Relaxed structures from a DFT study of Sb(OEt)3 adsorbed on bare Cu(111)

They can include metastable forms and reference structures, such as a clean host or a free molecule. Learned potentials proposed many of the starting structures, and made any amorphous part.

A slab (C6Cu108H15O3Sb), relaxed in r2SCAN+rVV10 with the first 54 atoms held:
133
Lattice="13.0813 0 0 -6.5407 11.3288 0 0 0 30" pbc="T T F"
Cu 2.907 0 5
Cu 7.267 0 5
Cu 11.628 0 5
Cu 0.727 1.259 5
Cu 5.087 1.259 5
Cu 9.448 1.259 5
Cu -1.454 2.518 5
Cu 2.907 2.518 5
Cu 7.267 2.518 5
Cu 0.727 3.776 5
Cu 5.087 3.776 5
Cu 9.448 3.776 5
Cu -1.454 5.035 5
Cu 2.907 5.035 5
Cu 7.267 5.035 5
Cu -3.634 6.294 5
Cu 0.727 6.294 5
Cu 5.087 6.294 5
Cu -1.454 7.553 5
Cu 2.907 7.553 5
Cu 7.267 7.553 5
Cu -3.634 8.811 5
Cu 0.727 8.811 5
Cu 5.087 8.811 5
Cu -5.814 10.07 5
Cu -1.454 10.07 5
Cu 2.907 10.07 5
Cu 1.454 0 7.056
Cu 5.814 0 7.056
Cu 10.174 0 7.056
Cu -0.727 1.259 7.056
Cu 3.634 1.259 7.056
Cu 7.994 1.259 7.056
Cu 1.454 2.518 7.056
Cu 5.814 2.518 7.056
Cu 10.174 2.518 7.056
Cu -0.727 3.776 7.056
Cu 3.634 3.776 7.056
Cu 7.994 3.776 7.056
Cu -2.907 5.035 7.056
Cu 1.454 5.035 7.056
Cu 5.814 5.035 7.056
Cu -0.727 6.294 7.056
Cu 3.634 6.294 7.056
Cu 7.994 6.294 7.056
Cu -2.907 7.553 7.056
Cu 1.454 7.553 7.056
Cu 5.814 7.553 7.056
Cu -5.087 8.811 7.056
Cu -0.727 8.811 7.056
Cu 3.634 8.811 7.056
Cu -2.907 10.07 7.056
Cu 1.454 10.07 7.056
Cu 5.814 10.07 7.056
Cu 6.519 1.244 9.131
Cu 10.903 1.242 9.093
Cu 2.164 1.264 9.053
Cu -0.009 2.505 9.096
Cu 4.356 2.484 9.128
Cu 8.718 2.498 9.092
Cu 2.168 3.771 9.092
Cu 6.532 3.757 9.092
Cu 10.894 3.761 9.096
Cu -0.011 5.025 9.093
Cu 4.345 5.023 9.086
Cu 8.71 5.015 9.089
Cu -2.19 6.278 9.089
Cu 2.171 6.288 9.094
Cu 6.528 6.272 9.081
Cu -0.013 7.543 9.091
Cu 4.356 7.541 9.09
Cu 8.719 7.544 9.11
Cu 2.177 8.802 9.091
Cu 6.544 8.809 9.12
Cu -4.367 10.052 9.108
Cu -0.028 10.053 9.126
Cu 4.356 10.06 9.093
Cu -2.158 11.318 9.127
Cu 2.175 11.316 9.09
Cu 6.555 11.298 9.139
Cu -2.206 8.813 9.153
Cu 2.885 0.077 11.017
Cu 9.455 1.238 11.133
Cu 0.704 1.266 11.143
Cu 7.297 2.52 11.124
Cu 11.618 2.497 11.136
Cu 2.865 2.551 11.116
Cu 0.704 3.771 11.139
Cu 5.081 3.808 11.112
Cu 9.45 3.75 11.138
Cu -1.462 5.003 11.137
Cu 2.89 5.032 11.135
Cu 7.262 5.007 11.133
Cu 9.442 6.238 11.121
Cu 0.721 6.269 11.129
Cu 5.06 6.279 11.135
Cu -1.457 7.489 11.118
Cu 2.898 7.534 11.135
Cu 7.215 7.471 11.094
Cu 0.741 8.775 11.114
Cu 5.06 8.79 11.127
Cu 2.906 10.048 11.138
Cu 0.761 11.307 11.121
Cu 5.076 11.309 11.143
Cu -3.67 8.743 11.198
Cu -1.439 10.027 11.239
Cu 7.241 10.05 11.248
Cu 5.13 1.305 11.264
O -4.621 9.411 12.899
O 4.874 1.308 13.258
O -1.778 9.874 13.279
H 7.214 7.868 13.471
H 0.362 8.233 13.473
Sb -3.297 11.252 13.467
H 7.178 2.632 13.635
H 4.769 3.338 13.657
H -3.485 7.151 13.827
C 7.958 8.543 13.925
H 0.027 10.67 13.927
C 5.096 2.403 14.141
C -0.717 9.932 14.249
C -0.095 8.568 14.413
C 6.554 2.497 14.527
C -4.022 7.74 14.578
H -0.837 7.825 14.708
H 7.426 9.157 14.662
H 6.885 1.592 15.038
H 4.471 2.268 15.035
H -3.302 8.393 15.075
H 6.723 3.355 15.183
H 0.695 8.604 15.168
H -1.137 10.281 15.203
H 8.64 7.057 15.319

A slab (C6Cu108H15O3Sb), relaxed in r2SCAN+rVV10 with the first 54 atoms held:
133
Lattice="13.0813 0 0 -6.5407 11.3288 0 0 0 30" pbc="T T F"
Cu 2.907 0 5
Cu 7.267 0 5
Cu 11.628 0 5
Cu 0.727 1.259 5
Cu 5.087 1.259 5
Cu 9.448 1.259 5
Cu -1.454 2.518 5
Cu 2.907 2.518 5
Cu 7.267 2.518 5
Cu 0.727 3.776 5
Cu 5.087 3.776 5
Cu 9.448 3.776 5
Cu -1.454 5.035 5
Cu 2.907 5.035 5
Cu 7.267 5.035 5
Cu -3.634 6.294 5
Cu 0.727 6.294 5
Cu 5.087 6.294 5
Cu -1.454 7.553 5
Cu 2.907 7.553 5
Cu 7.267 7.553 5
Cu -3.634 8.811 5
Cu 0.727 8.811 5
Cu 5.087 8.811 5
Cu -5.814 10.07 5
Cu -1.454 10.07 5
Cu 2.907 10.07 5
Cu 1.454 0 7.056
Cu 5.814 0 7.056
Cu 10.174 0 7.056
Cu -0.727 1.259 7.056
Cu 3.634 1.259 7.056
Cu 7.994 1.259 7.056
Cu 1.454 2.518 7.056
Cu 5.814 2.518 7.056
Cu 10.174 2.518 7.056
Cu -0.727 3.776 7.056
Cu 3.634 3.776 7.056
Cu 7.994 3.776 7.056
Cu -2.907 5.035 7.056
Cu 1.454 5.035 7.056
Cu 5.814 5.035 7.056
Cu -0.727 6.294 7.056
Cu 3.634 6.294 7.056
Cu 7.994 6.294 7.056
Cu -2.907 7.553 7.056
Cu 1.454 7.553 7.056
Cu 5.814 7.553 7.056
Cu -5.087 8.811 7.056
Cu -0.727 8.811 7.056
Cu 3.634 8.811 7.056
Cu -2.907 10.07 7.056
Cu 1.454 10.07 7.056
Cu 5.814 10.07 7.056
Cu 0 0.006 9.126
Cu 2.159 1.22 9.126
Cu 6.54 1.245 9.092
Cu 10.9 1.247 9.091
Cu 4.373 2.503 9.053
Cu 8.716 2.506 9.094
Cu 2.17 3.767 9.11
Cu 6.535 3.763 9.098
Cu 10.893 3.765 9.089
Cu -0.006 5.014 9.109
Cu 4.327 5.01 9.141
Cu 8.71 5.022 9.097
Cu -2.193 6.285 9.089
Cu 2.177 6.265 9.12
Cu 6.526 6.274 9.094
Cu -0.012 7.547 9.082
Cu 4.355 7.535 9.094
Cu 8.706 7.539 9.092
Cu -2.193 8.802 9.092
Cu 2.173 8.794 9.091
Cu 6.532 8.796 9.089
Cu 4.355 10.05 9.092
Cu -4.361 10.071 9.13
Cu -0.004 10.062 9.085
Cu -2.206 11.323 9.129
Cu 2.18 11.313 9.093
Cu 0.014 2.514 9.153
Cu 2.989 2.464 11.018
Cu 5.138 1.239 11.122
Cu 9.43 1.239 11.128
Cu 7.274 2.5 11.141
Cu 11.575 2.517 11.118
Cu 5.106 3.754 11.144
Cu 9.424 3.762 11.139
Cu -1.499 5.031 11.12
Cu 7.255 5.016 11.138
Cu 0.682 6.344 11.095
Cu 5.079 6.277 11.146
Cu 9.424 6.267 11.138
Cu -1.476 7.534 11.131
Cu 7.246 7.52 11.132
Cu 2.904 7.55 11.128
Cu -3.646 8.748 11.122
Cu 0.727 8.806 11.134
Cu 5.071 8.785 11.139
Cu -1.423 10.024 11.11
Cu 2.897 10.05 11.136
Cu 7.234 10.016 11.119
Cu 0.732 11.307 11.133
Cu 5.05 11.296 11.115
Cu 0.684 1.237 11.239
Cu 0.684 3.808 11.2
Cu 2.908 5.034 11.251
Cu -3.615 11.234 11.263
O 1.75 4.309 12.892
O 3.051 0.128 13.259
O 0.721 1.612 13.276
H 11.296 0.627 13.48
Sb 2.676 2.23 13.469
H 1.037 6.164 13.458
H -3.513 8.798 13.622
H -1.686 10.522 13.664
H -0.765 4.457 13.847
C 1.258 5.185 13.917
H -6.062 10.985 13.928
C -2.661 10.708 14.145
C 0.229 0.674 14.249
C 11.821 0.843 14.419
C -3.319 9.399 14.518
C 0.022 4.635 14.588
H 2.065 5.348 14.643
H 11.569 1.861 14.718
H -4.271 9.568 15.025
H -2.468 11.31 15.043
H 0.235 3.689 15.09
H 11.447 0.146 15.172
H 0.748 0.856 15.201
H -2.668 8.817 15.175
H -0.353 5.344 15.329

A slab (C6Cu108H15O3Sb), relaxed in r2SCAN+rVV10 with the first 54 atoms held:
133
Lattice="13.0813 0 0 -6.5407 11.3288 0 0 0 30" pbc="T T F"
Cu 2.907 0 5
Cu 7.267 0 5
Cu 11.628 0 5
Cu 0.727 1.259 5
Cu 5.087 1.259 5
Cu 9.448 1.259 5
Cu -1.454 2.518 5
Cu 2.907 2.518 5
Cu 7.267 2.518 5
Cu 0.727 3.776 5
Cu 5.087 3.776 5
Cu 9.448 3.776 5
Cu -1.454 5.035 5
Cu 2.907 5.035 5
Cu 7.267 5.035 5
Cu -3.634 6.294 5
Cu 0.727 6.294 5
Cu 5.087 6.294 5
Cu -1.454 7.553 5
Cu 2.907 7.553 5
Cu 7.267 7.553 5
Cu -3.634 8.811 5
Cu 0.727 8.811 5
Cu 5.087 8.811 5
Cu -5.814 10.07 5
Cu -1.454 10.07 5
Cu 2.907 10.07 5
Cu 1.454 0 7.056
Cu 5.814 0 7.056
Cu 10.174 0 7.056
Cu -0.727 1.259 7.056
Cu 3.634 1.259 7.056
Cu 7.994 1.259 7.056
Cu 1.454 2.518 7.056
Cu 5.814 2.518 7.056
Cu 10.174 2.518 7.056
Cu -0.727 3.776 7.056
Cu 3.634 3.776 7.056
Cu 7.994 3.776 7.056
Cu -2.907 5.035 7.056
Cu 1.454 5.035 7.056
Cu 5.814 5.035 7.056
Cu -0.727 6.294 7.056
Cu 3.634 6.294 7.056
Cu 7.994 6.294 7.056
Cu -2.907 7.553 7.056
Cu 1.454 7.553 7.056
Cu 5.814 7.553 7.056
Cu -5.087 8.811 7.056
Cu -0.727 8.811 7.056
Cu 3.634 8.811 7.056
Cu -2.907 10.07 7.056
Cu 1.454 10.07 7.056
Cu 5.814 10.07 7.056
Cu 2.181 1.246 9.091
Cu 6.525 1.249 9.087
Cu 10.889 1.237 9.118
Cu -0.006 2.501 9.094
Cu 4.356 2.501 9.106
Cu 8.717 2.493 9.123
Cu 2.172 3.76 9.096
Cu 6.529 3.773 9.091
Cu 10.886 3.761 9.093
Cu -0.014 5.018 9.093
Cu 4.352 5.023 9.096
Cu 8.705 5.023 9.086
Cu -2.191 6.279 9.09
Cu 2.169 6.273 9.09
Cu 6.533 6.283 9.096
Cu 0.002 7.548 9.122
Cu 4.353 7.54 9.086
Cu 8.717 7.543 9.1
Cu -2.183 8.808 9.104
Cu 2.167 8.805 9.145
Cu 6.54 8.8 9.093
Cu -0.001 10.038 9.107
Cu -4.356 10.061 9.097
Cu 4.353 10.062 9.112
Cu -2.186 11.322 9.084
Cu 2.18 11.312 9.115
Cu 6.522 11.315 9.122
Cu 7.215 0.016 11.084
Cu 0.742 1.255 11.13
Cu -1.444 2.541 11.113
Cu 2.899 2.504 11.14
Cu 7.232 2.532 11.136
Cu 0.724 3.756 11.142
Cu 5.073 3.762 11.14
Cu 9.431 3.792 11.134
Cu -1.466 5.021 11.137
Cu 2.9 5.003 11.138
Cu 7.253 5.025 11.137
Cu 0.722 6.24 11.128
Cu 5.084 6.258 11.14
Cu 9.428 6.269 11.124
Cu -1.482 7.515 11.11
Cu 2.922 7.482 11.119
Cu 7.265 7.527 11.141
Cu 5.109 8.745 11.111
Cu -3.653 8.795 11.138
Cu 7.277 10.04 11.134
Cu -1.496 10.083 11.139
Cu -3.653 11.322 11.142
Cu 5.059 1.258 11.167
Cu 9.39 1.327 11.19
Cu 0.714 8.751 11.237
Cu 2.884 9.973 11.165
Cu 5.171 11.315 11.191
O 3.611 11.303 12.454
H -3.468 8.794 13.3
O 0.62 9.073 13.25
H -2.067 7.728 13.547
Sb -0.708 10.631 13.539
H 0.693 6.462 13.82
C 10.159 0 13.884
H 2.387 8.315 13.949
H 11.883 1.277 14.041
H 10.334 2.139 14.034
C -2.735 8.442 14.063
H 4.127 10.424 14.237
H 2.577 11.292 14.229
C 1.359 8.449 14.31
C 10.848 1.243 14.393
O -2.011 9.537 14.567
C 0.746 7.123 14.693
H 9.021 6.918 14.778
H -0.262 7.262 15.085
C -3.479 7.749 15.182
H 1.389 9.13 15.17
H 10.853 1.261 15.485
H 1.355 6.628 15.453
H -4.158 8.447 15.674
H -2.781 7.361 15.926

The free adsorbate (C6H15O3Sb), relaxed in r2SCAN+rVV10:
25
C6H15O3Sb
Sb 0.82 0.467 0.66
C 2.249 -3.003 -0.001
C 2.605 -1.601 -0.45
O 1.431 -0.824 -0.666
H 1.737 -2.983 0.964
H 1.584 -3.472 -0.728
H 3.145 -3.619 0.098
H 3.273 -1.128 0.284
H 3.149 -1.629 -1.399
C -0.937 3.527 -0.279
C 0.552 3.273 -0.165
O 0.895 1.955 -0.591
H -1.171 4.558 -0.003
H -1.499 2.854 0.372
H -1.27 3.353 -1.302
H 1.108 3.958 -0.811
H 0.892 3.458 0.864
C -3.063 -1.185 0.216
C -1.599 -1.174 0.591
O -1.073 0.122 0.309
H -3.181 -0.956 -0.843
H -3.611 -0.438 0.792
H -3.501 -2.166 0.412
H -1.483 -1.416 1.658
H -1.052 -1.931 0.017

A slab (C6Cu108H15O3Sb), relaxed in rev-vdW-DF2 with the first 54 atoms held:
133
Lattice="13.2553 0 0 -6.6277 11.4794 0 0 0 30.399" pbc="T T F"
Cu 2.946 0 5.066
Cu 7.364 0 5.066
Cu 11.783 0 5.066
Cu 0.737 1.276 5.066
Cu 5.155 1.276 5.066
Cu 9.574 1.276 5.066
Cu -1.473 2.551 5.066
Cu 2.946 2.551 5.066
Cu 7.364 2.551 5.066
Cu 0.737 3.826 5.066
Cu 5.155 3.826 5.066
Cu 9.574 3.826 5.066
Cu -1.473 5.102 5.066
Cu 2.946 5.102 5.066
Cu 7.364 5.102 5.066
Cu -3.682 6.378 5.066
Cu 0.737 6.378 5.066
Cu 5.155 6.378 5.066
Cu -1.473 7.654 5.066
Cu 2.946 7.654 5.066
Cu 7.364 7.654 5.066
Cu -3.682 8.928 5.066
Cu 0.737 8.928 5.066
Cu 5.155 8.928 5.066
Cu -5.891 10.204 5.066
Cu -1.473 10.204 5.066
Cu 2.946 10.204 5.066
Cu 1.473 0 7.15
Cu 5.891 0 7.15
Cu 10.309 0 7.15
Cu -0.737 1.276 7.15
Cu 3.682 1.276 7.15
Cu 8.1 1.276 7.15
Cu 1.473 2.551 7.15
Cu 5.891 2.551 7.15
Cu 10.309 2.551 7.15
Cu -0.737 3.826 7.15
Cu 3.682 3.826 7.15
Cu 8.1 3.826 7.15
Cu -2.946 5.102 7.15
Cu 1.473 5.102 7.15
Cu 5.891 5.102 7.15
Cu -0.737 6.378 7.15
Cu 3.682 6.378 7.15
Cu 8.1 6.378 7.15
Cu -2.946 7.654 7.15
Cu 1.473 7.654 7.15
Cu 5.891 7.654 7.15
Cu -5.155 8.928 7.15
Cu -0.737 8.928 7.15
Cu 3.682 8.928 7.15
Cu -2.946 10.204 7.15
Cu 1.473 10.204 7.15
Cu 5.891 10.204 7.15
Cu -0.001 0.003 9.247
Cu 2.184 1.23 9.248
Cu 6.625 1.258 9.21
Cu 11.043 1.26 9.209
Cu 4.425 2.532 9.174
Cu 8.829 2.535 9.213
Cu 2.196 3.812 9.233
Cu 6.618 3.809 9.217
Cu 11.036 3.811 9.207
Cu -0.007 5.074 9.228
Cu 8.823 5.084 9.216
Cu 2.205 6.343 9.238
Cu -2.225 6.364 9.208
Cu 6.609 6.353 9.214
Cu -0.015 7.645 9.197
Cu 4.411 7.631 9.214
Cu 8.818 7.634 9.209
Cu -2.225 8.914 9.209
Cu 2.201 8.906 9.211
Cu 6.617 8.909 9.207
Cu -0.004 10.193 9.202
Cu 4.411 10.179 9.21
Cu -2.239 11.469 9.247
Cu 2.207 11.461 9.213
Cu 0.015 2.543 9.277
Cu 4.382 5.073 9.261
Cu -4.42 10.202 9.252
Cu 3.017 2.485 11.167
Cu 0.686 6.424 11.232
Cu 5.202 1.248 11.267
Cu 9.553 1.249 11.278
Cu 7.366 2.526 11.29
Cu 11.725 2.543 11.265
Cu 5.167 3.795 11.294
Cu 9.546 3.805 11.289
Cu -1.522 5.091 11.268
Cu 7.347 5.075 11.288
Cu 9.545 6.343 11.287
Cu 5.141 6.353 11.297
Cu -1.5 7.627 11.28
Cu 2.938 7.642 11.279
Cu 7.339 7.613 11.283
Cu -3.698 8.856 11.267
Cu 0.734 8.915 11.283
Cu 5.135 8.895 11.289
Cu -1.444 10.148 11.252
Cu 7.327 10.143 11.267
Cu 2.932 10.176 11.285
Cu 5.113 11.44 11.26
Cu 0.738 11.45 11.282
Cu 0.688 1.245 11.396
Cu 0.689 3.856 11.354
Cu 2.942 5.093 11.401
Cu -3.662 11.372 11.42
O 1.769 4.351 13.075
O 3.11 0.134 13.434
O 0.724 1.614 13.466
Sb 2.698 2.257 13.644
H 11.473 0.605 13.7
H 1.095 6.227 13.653
H -1.698 10.685 13.839
H -3.53 8.947 13.863
H -0.769 4.565 14.021
C 1.287 5.233 14.109
H -6.117 11.117 14.113
C -2.674 10.882 14.329
C 0.254 0.66 14.445
C 12.015 0.812 14.64
C -3.324 9.576 14.747
C 0.027 4.711 14.77
H 2.098 5.37 14.849
H 11.755 1.83 14.965
H 4.159 0.031 15.217
H 0.206 3.748 15.27
H -4.275 9.754 15.27
H 11.659 0.093 15.394
H 0.788 0.843 15.398
H -2.654 9.01 15.413
H -0.332 5.432 15.522

A slab (C6Cu108H15O3Sb), relaxed in vdW-DF2 with the first 54 atoms held:
133
Lattice="13.7917 0 0 -6.8958 11.9439 0 0 0 31.629" pbc="T T F"
Cu 3.065 0 5.271
Cu 7.662 0 5.271
Cu 12.259 0 5.271
Cu 0.766 1.327 5.271
Cu 5.363 1.327 5.271
Cu 9.961 1.327 5.271
Cu -1.533 2.655 5.271
Cu 3.065 2.655 5.271
Cu 7.662 2.655 5.271
Cu 0.767 3.981 5.271
Cu 5.363 3.981 5.271
Cu 9.961 3.981 5.271
Cu -1.533 5.308 5.271
Cu 3.065 5.308 5.271
Cu 7.662 5.308 5.271
Cu -3.831 6.636 5.271
Cu 0.766 6.636 5.271
Cu 5.363 6.636 5.271
Cu -1.533 7.963 5.271
Cu 3.065 7.963 5.271
Cu 7.662 7.963 5.271
Cu -3.831 9.289 5.271
Cu 0.767 9.289 5.271
Cu 5.363 9.289 5.271
Cu -6.13 10.617 5.271
Cu -1.533 10.617 5.271
Cu 3.065 10.617 5.271
Cu 1.533 0 7.439
Cu 6.13 0 7.439
Cu 10.726 0 7.439
Cu -0.766 1.327 7.439
Cu 3.831 1.327 7.439
Cu 8.428 1.327 7.439
Cu 1.533 2.655 7.439
Cu 6.13 2.655 7.439
Cu 10.726 2.655 7.439
Cu -0.766 3.981 7.439
Cu 3.831 3.981 7.439
Cu 8.428 3.981 7.439
Cu -3.065 5.308 7.439
Cu 1.533 5.308 7.439
Cu 6.13 5.308 7.439
Cu -0.767 6.636 7.439
Cu 3.831 6.636 7.439
Cu 8.428 6.636 7.439
Cu -3.065 7.963 7.439
Cu 1.533 7.963 7.439
Cu 6.13 7.963 7.439
Cu -5.363 9.289 7.439
Cu -0.767 9.289 7.439
Cu 3.831 9.289 7.439
Cu -3.065 10.617 7.439
Cu 1.533 10.617 7.439
Cu 6.13 10.617 7.439
Cu 4.591 2.624 9.548
Cu -0.001 0.001 9.623
Cu 2.269 1.274 9.644
Cu 6.894 1.3 9.569
Cu 11.487 1.301 9.572
Cu 9.185 2.629 9.581
Cu 2.281 3.946 9.634
Cu 6.882 3.955 9.582
Cu 11.477 3.96 9.569
Cu -0.009 5.262 9.602
Cu 4.546 5.266 9.639
Cu 9.174 5.28 9.585
Cu -2.321 6.615 9.573
Cu 2.289 6.582 9.614
Cu 6.869 6.599 9.585
Cu 4.584 7.929 9.583
Cu 9.166 7.933 9.573
Cu -0.023 7.95 9.555
Cu -2.322 9.265 9.573
Cu 2.286 9.254 9.579
Cu 6.881 9.26 9.572
Cu -4.601 10.614 9.637
Cu -0.006 10.599 9.565
Cu 4.586 10.577 9.574
Cu -2.34 11.924 9.624
Cu 2.295 11.915 9.581
Cu 0.018 2.639 9.669
Cu 5.446 1.276 11.703
Cu 9.932 1.285 11.739
Cu 3.169 2.551 11.655
Cu 12.172 2.641 11.71
Cu 5.386 3.941 11.744
Cu -1.609 5.293 11.725
Cu 9.917 6.582 11.75
Cu 0.691 6.697 11.667
Cu -1.576 7.923 11.743
Cu 3.049 7.938 11.74
Cu 7.624 7.903 11.745
Cu -3.86 9.175 11.721
Cu 0.763 9.266 11.743
Cu -1.489 10.529 11.696
Cu 7.61 10.526 11.722
Cu 3.045 10.571 11.746
Cu 0.775 11.895 11.744
Cu 5.297 11.879 11.707
Cu 7.667 2.615 11.751
Cu 9.919 3.946 11.753
Cu 0.667 4.029 11.837
Cu 7.638 5.268 11.75
Cu 5.342 6.595 11.762
Cu 5.334 9.238 11.753
Cu 0.667 1.262 11.864
Cu 3.067 5.301 11.886
Cu -3.794 11.76 11.91
O 1.821 4.483 13.605
O 3.309 0.191 13.965
O 0.785 1.645 14.008
Sb 2.781 2.335 14.208
H 1.17 6.359 14.246
H 12.011 0.74 14.353
H -3.825 9.473 14.55
H -1.872 11.075 14.499
H -0.716 4.731 14.654
C 1.362 5.368 14.677
H -6.411 11.632 14.701
C -2.833 11.367 14.942
C 0.286 0.713 15.027
C 12.585 0.937 15.262
C 0.102 4.848 15.371
H 2.183 5.478 15.396
C -3.602 10.125 15.4
H 12.387 1.964 15.577
H 4.281 0.071 15.801
H 0.28 3.88 15.845
H -4.545 10.401 15.877
H 12.228 0.255 16.039
H 0.844 0.882 15.957
H -0.215 5.556 16.143
H -3.003 9.555 16.116

The free adsorbate (C6H15O3Sb), relaxed in rev-vdW-DF2:
25
C6H15O3Sb
Sb -0.037 0.627 2.093
C 0.305 -3.376 0.569
C -0.25 -1.964 0.587
O 0.168 -1.323 1.799
H 1.404 -3.361 0.6
H -0.056 -3.943 1.438
H -0.011 -3.9 -0.346
H 0.11 -1.4 -0.294
H -1.354 -1.984 0.54
C -2.318 2.455 -0.464
C -2.183 1.017 0.001
O -1.846 0.962 1.397
H -2.652 2.488 -1.513
H -1.35 2.971 -0.394
H -3.052 2.994 0.151
H -3.141 0.479 -0.107
H -1.429 0.496 -0.611
C 2.351 0.908 -1.433
C 2.142 0.757 0.063
O 0.813 1.185 0.381
H 2.202 1.953 -1.738
H 1.636 0.282 -1.987
H 3.37 0.604 -1.712
H 2.297 -0.296 0.364
H 2.881 1.37 0.613

The free adsorbate (C6H15O3Sb), relaxed in vdW-DF2:
25
C6H15O3Sb
Sb -0.065 0.613 2.146
C 0.327 -3.439 0.567
C -0.247 -2.023 0.574
O 0.158 -1.365 1.809
H 1.418 -3.41 0.606
H -0.034 -4.002 1.428
H 0.026 -3.963 -0.344
H 0.117 -1.458 -0.292
H -1.342 -2.051 0.523
C -2.298 2.495 -0.488
C -2.226 1.045 -0.007
O -1.89 0.987 1.414
H -2.624 2.528 -1.532
H -1.316 2.966 -0.418
H -3.008 3.064 0.114
H -3.197 0.552 -0.104
H -1.495 0.49 -0.6
C 2.326 0.913 -1.44
C 2.178 0.8 0.077
O 0.839 1.239 0.442
H 2.153 1.941 -1.764
H 1.603 0.267 -1.944
H 3.332 0.615 -1.747
H 2.345 -0.234 0.399
H 2.919 1.434 0.58
